Relaxed structures from a DFT study of the Σ75 (7-51)[11-2] symmetric tilt grain boundary in diamond-cubic C

They can include metastable forms and reference structures, such as a clean host or a free molecule. Learned potentials proposed many of the starting structures, and made any amorphous part.

One form of the boundary (C96), relaxed in r2SCAN:
96
Lattice="4.3601 0 0 -2.1801 6.2933 0 0 0 19.8564" pbc="T T T"
C -1.422 4.878 0.025
C 0.027 5.393 0.129
C 2.205 0.628 0.376
C 3.66 1.123 0.471
C -0.692 2.631 0.825
C 0.76 3.141 0.924
C 0.752 4.634 1.268
C 2.208 5.129 1.364
C 0.026 0.358 1.574
C 1.472 0.88 1.695
C 1.491 2.402 2.054
C 2.945 2.882 2.189
C -1.428 4.373 2.549
C 0.017 4.894 2.622
C 2.185 0.123 2.797
C 3.664 0.604 2.851
C -0.641 2.095 3.274
C 0.774 2.665 3.415
C 0.725 4.172 3.837
C 2.17 4.66 3.942
C 2.157 6.185 3.987
C 1.399 0.391 4.066
C 1.515 1.839 4.412
C 3.073 1.894 4.615
C 3.525 0.457 5.11
C -0.038 6.137 5.223
C -0.026 4.64 5.286
C 2.863 4.21 5.388
C 2.855 2.731 5.831
C 1.463 2.098 5.957
C 1.439 0.615 6.348
C -0.05 0.19 6.39
C 2.144 4.945 6.576
C 0.706 4.388 6.66
C 0.684 2.896 7.008
C -0.751 2.436 7.141
C 3.597 0.918 7.503
C 2.155 0.378 7.627
C -0.023 5.153 7.841
C -1.484 4.672 7.932
C 2.874 3.172 8.27
C 1.426 2.653 8.371
C 1.426 1.149 8.729
C -0.031 0.658 8.824
C 2.152 5.423 9.072
C 0.703 4.905 9.176
C 0.698 3.405 9.506
C -0.76 2.915 9.618
C 3.602 1.415 9.953
C 2.153 0.9 10.057
C -0.025 5.665 10.304
C -1.48 5.17 10.4
C 2.872 3.663 10.754
C 1.42 3.153 10.853
C 1.428 1.659 11.196
C -0.028 1.165 11.292
C 2.154 5.935 11.502
C 0.708 5.413 11.623
C 0.689 3.891 11.982
C -0.765 3.411 12.118
C 3.608 1.92 12.477
C 2.163 1.399 12.551
C -0.005 6.171 12.726
C -1.484 5.689 12.78
C 2.821 4.198 13.203
C 1.406 3.628 13.343
C 1.455 2.121 13.766
C 0.023 0.109 13.915
C 0.01 1.634 13.871
C 0.781 5.902 13.995
C 0.665 4.454 14.34
C -0.892 4.399 14.543
C -1.345 5.837 15.038
C 2.218 0.156 15.151
C 2.206 1.653 15.215
C -0.683 2.083 15.316
C -0.675 3.563 15.759
C 0.717 4.196 15.885
C 0.741 5.678 16.276
C 2.23 6.104 16.319
C 0.036 1.349 16.505
C 1.474 1.906 16.588
C 1.496 3.397 16.937
C 2.931 3.858 17.069
C -1.417 5.375 17.431
C 0.025 5.915 17.555
C 2.203 1.14 17.77
C 3.664 1.622 17.86
C -0.694 3.122 18.198
C 0.754 3.641 18.299
C 0.754 5.144 18.657
C 2.211 5.635 18.752
C 0.028 0.87 19
C 1.477 1.388 19.104
C 1.482 2.888 19.434
C 2.94 3.378 19.546

The cleaved cell (C96, net moment 2 μB), relaxed in r2SCAN:
96
Lattice="4.3601 0 0 -2.1801 6.2933 0 0 0 32.8564" pbc="T T F"
C -0.484 1.863 6.886
C 3.579 0.537 7.061
C 0.067 6.206 7.127
C -0.085 4.797 7.372
C -1.404 4.197 7.475
C 2.843 2.716 7.583
C 1.27 2.12 7.781
C 1.392 0.669 8.105
C 0.004 0.097 8.235
C 2.145 4.909 8.509
C 0.722 4.392 8.595
C 0.667 2.902 8.928
C -0.794 2.407 9.067
C 3.592 0.898 9.376
C 2.146 0.393 9.468
C -0.036 5.169 9.751
C -1.487 4.664 9.863
C 2.851 3.161 10.18
C 1.4 2.655 10.279
C 1.411 1.149 10.598
C -0.039 0.645 10.707
C 2.143 5.42 10.983
C 0.69 4.916 11.084
C 0.678 3.408 11.41
C -0.776 2.908 11.524
C 3.59 1.41 11.845
C 2.141 0.896 11.942
C -0.038 5.667 12.208
C -1.492 5.17 12.307
C 2.857 3.66 12.657
C 1.403 3.154 12.754
C 1.414 1.658 13.087
C -0.04 1.16 13.186
C 2.141 5.934 13.406
C 0.695 5.414 13.526
C 0.674 3.891 13.884
C -0.78 3.409 14.019
C 2.15 1.397 14.446
C 3.595 1.918 14.375
C -0.018 6.171 14.627
C -1.497 5.689 14.682
C 2.807 4.197 15.104
C 1.391 3.628 15.244
C 1.441 2.121 15.663
C 0.01 0.108 15.816
C -0.003 1.632 15.77
C 0.768 5.902 15.895
C 0.651 4.453 16.241
C -0.907 4.399 16.444
C -1.359 5.837 16.938
C 2.204 0.156 17.051
C 2.193 1.652 17.117
C -0.697 2.082 17.219
C -0.689 3.562 17.66
C 0.703 4.195 17.785
C 0.728 5.678 18.175
C 2.217 6.104 18.218
C 0.023 1.347 18.41
C 1.46 1.904 18.492
C 1.481 3.396 18.836
C 2.916 3.857 18.969
C -1.429 5.376 19.329
C 0.013 5.915 19.452
C 2.191 1.137 19.676
C 3.651 1.62 19.771
C -0.711 3.122 20.099
C 0.738 3.639 20.197
C 0.743 5.146 20.55
C 2.199 5.637 20.647
C 0.018 0.865 20.916
C 1.466 1.384 21.014
C 1.463 2.883 21.331
C 2.919 3.378 21.444
C -1.432 4.887 21.772
C 0.019 5.393 21.874
C 2.198 0.619 22.151
C 3.649 1.121 22.259
C -0.72 2.626 22.577
C 0.729 3.134 22.675
C 0.751 4.637 22.994
C 2.202 5.141 23.105
C 0.024 0.365 23.389
C 1.469 0.871 23.481
C 1.445 2.38 23.789
C 2.905 2.874 23.928
C -1.401 4.365 24.261
C 0.023 4.882 24.347
C 2.241 0.07 24.621
C 3.63 0.641 24.752
C 3.509 2.092 25.075
C 0.721 2.688 25.273
C 0.834 4.17 25.381
C 2.153 4.77 25.484
C -2.055 6.178 25.729
C 1.456 0.509 25.796
C 1.753 1.836 25.971

The cleaved cell (C96, net moment 2 μB), relaxed in r2SCAN:
96
Lattice="4.3601 0 0 -2.1801 6.2933 0 0 0 32.8564" pbc="T T F"
C -1.191 4.133 6.836
C 2.871 2.806 7.017
C 1.54 2.183 7.087
C 1.389 0.778 7.342
C 0.069 0.177 7.443
C 2.136 4.986 7.535
C 0.563 4.391 7.73
C 0.684 2.94 8.061
C -0.705 2.37 8.194
C 3.619 0.891 8.481
C 2.195 0.373 8.565
C -0.04 5.172 8.877
C -1.502 4.679 9.01
C 2.881 3.17 9.33
C 1.436 2.666 9.425
C 1.436 1.154 9.729
C -0.013 0.647 9.841
C 2.146 5.428 10.121
C 0.695 4.924 10.22
C 0.7 3.418 10.55
C -0.753 2.918 10.664
C 3.611 1.416 10.976
C 2.163 0.901 11.073
C -0.024 5.674 11.344
C -1.479 5.176 11.446
C 2.876 3.668 11.798
C 1.424 3.162 11.893
C 1.433 1.666 12.221
C -0.021 1.167 12.321
C 2.157 5.942 12.543
C 0.711 5.422 12.663
C 0.692 3.899 13.022
C -0.761 3.417 13.158
C 3.613 1.926 13.51
C 2.168 1.405 13.581
C -1.481 5.697 13.819
C -0.001 6.178 13.763
C 2.825 4.205 14.243
C 1.409 3.636 14.382
C 1.459 2.129 14.8
C 0.014 1.64 14.906
C 0.027 0.116 14.953
C 0.785 5.91 15.032
C 0.669 4.462 15.379
C -0.889 4.407 15.583
C -1.341 5.845 16.076
C 2.222 0.164 16.188
C 2.21 1.66 16.253
C -0.679 2.091 16.356
C -0.671 3.571 16.799
C 0.72 4.204 16.924
C 0.745 5.687 17.312
C 2.234 6.112 17.355
C 0.04 1.356 17.546
C 1.477 1.914 17.629
C 1.499 3.404 17.976
C 2.934 3.866 18.109
C -1.413 5.385 18.465
C 0.029 5.924 18.589
C 2.206 1.147 18.812
C 3.667 1.629 18.905
C -0.691 3.129 19.24
C 0.757 3.648 19.338
C 0.759 5.154 19.686
C 2.215 5.645 19.783
C 0.031 0.877 20.049
C 1.48 1.394 20.151
C 1.485 2.893 20.475
C 2.942 3.386 20.589
C -1.417 4.894 20.905
C 0.034 5.403 21.007
C 2.207 0.63 21.282
C 3.659 1.131 21.387
C -0.692 2.637 21.732
C 0.763 3.142 21.822
C 0.766 4.646 22.133
C 2.216 5.145 22.233
C 0.022 0.365 22.5
C 1.469 0.88 22.618
C 1.491 2.394 22.954
C 2.941 2.892 23.101
C -1.42 4.409 23.392
C 0.042 4.903 23.457
C 2.183 0.113 23.71
C 3.638 0.61 23.805
C -0.664 2.109 24.226
C 0.786 2.633 24.327
C 0.761 4.11 24.681
C 2.287 4.708 24.762
C 2.121 6.184 25
C 1.277 0.419 25.179
C 1.578 1.822 25.295
C 2.939 1.802 25.525
C -0.287 4.561 25.701
C 3.305 0.41 25.996
C -0.048 5.896 26.02
